Relaxed surfaces of Ba3As (C2/m)

Miller indices refer to the conventional cell with roughly a = 8.2 Å, b = 14.3 Å, c = 8.1 Å, beta = 109.8°. A slab's termination, or an adsorbate's site, needn't be the most stable one. Unless it was free, the lattice is the bulk crystal's, which may come from another functional.

A (001) slab (4 As and 12 Ba atoms, net moment 3.7 μB), relaxed in r2SCAN+rVV10:
16
Lattice="8.0978 0 0 3.9783 7.0532 0 0 0 27.2793" pbc="T T F"
Ba 5.994 3.602 7.941
Ba 1.92 1.424 7.992
Ba 9.892 6.081 7.992
As 4.598 1.367 9.798
As 8.627 3.72 9.798
Ba 3.213 3.678 11.621
Ba 7.294 6.062 11.621
Ba 7.256 1.441 11.708
Ba 4.501 6.159 15.571
Ba 4.463 1.539 15.658
Ba 8.543 3.922 15.658
As 3.129 3.88 17.482
As 7.159 6.234 17.482
Ba 1.864 1.52 19.287
Ba 5.762 3.999 19.339
Ba 9.836 6.176 19.287
